Relaxed structures: Y2VIr3

In Y2VIr3, a fraction x of the Ir atoms was replaced by Rh. Every composition used one cell of 6 atoms with 3 of these sites, and the atoms and the lattice relaxed.

Y2VIr3 (R-3m), relaxed in PBEsol (ABINIT):
{"group": "R-3m", "cell": {"a": 5.498, "c": 11.94}, "sites": [["Ir", "9d", 0, 0.5, 0.5], ["V", "3a", 0, 0, 0], ["Y", "6c", 0, 0, 0.3739]]}

Y2VIr3 (R-3m), relaxed in optPBE-vdW (VASP):
{"group": "R-3m", "cell": {"a": 5.591, "c": 12.044}, "sites": [["Ir", "9d", 0, 0.5, 0.5], ["V", "3a", 0, 0, 0], ["Y", "6c", 0, 0, 0.373]]}

Y2VIr2Rh (C2/m), relaxed in PBEsol (ABINIT):
{"group": "C2/m", "cell": {"a": 8.515, "b": 5.508, "c": 5.09, "beta": 119.56}, "sites": [["Ir", "4e", 0.25, 0.25, 0], ["Rh", "2c", 0, 0, 0.5], ["V", "2a", 0, 0, 0], ["Y", "4i", 0.1261, 0.5, 0.3722]]}

Y2VIr2Rh (C2/m), relaxed in optPBE-vdW (VASP):
{"group": "C2/m", "cell": {"a": 8.604, "b": 5.606, "c": 5.152, "beta": 119.26}, "sites": [["Ir", "4e", 0.25, 0.25, 0], ["Rh", "2c", 0, 0, 0.5], ["V", "2a", 0, 0, 0], ["Y", "4i", 0.1271, 0.5, 0.3714]]}

Y2VIrRh2 (C2/m), relaxed in PBEsol (ABINIT):
{"group": "C2/m", "cell": {"a": 8.525, "b": 5.494, "c": 5.052, "beta": 118.96}, "sites": [["Ir", "2c", 0, 0, 0.5], ["Rh", "4e", 0.25, 0.25, 0], ["V", "2a", 0, 0, 0], ["Y", "4i", 0.1278, 0.5, 0.3739]]}

Y2VIrRh2 (C2/m), relaxed in optPBE-vdW (VASP):
{"group": "C2/m", "cell": {"a": 8.624, "b": 5.582, "c": 5.118, "beta": 118.61}, "sites": [["Ir", "2c", 0, 0, 0.5], ["Rh", "4e", 0.25, 0.25, 0], ["V", "2a", 0, 0, 0], ["Y", "4i", 0.1288, 0.5, 0.3729]]}

Y2VRh3 (R-3m), relaxed in PBEsol (ABINIT):
{"group": "R-3m", "cell": {"a": 5.511, "c": 11.778}, "sites": [["Rh", "9d", 0, 0.5, 0.5], ["V", "3a", 0, 0, 0], ["Y", "6c", 0, 0, 0.3721]]}

Y2VRh3 (R-3m), relaxed in optPBE-vdW (VASP):
{"group": "R-3m", "cell": {"a": 5.603, "c": 11.911}, "sites": [["Rh", "9d", 0, 0.5, 0.5], ["V", "3a", 0, 0, 0], ["Y", "6c", 0, 0, 0.3711]]}
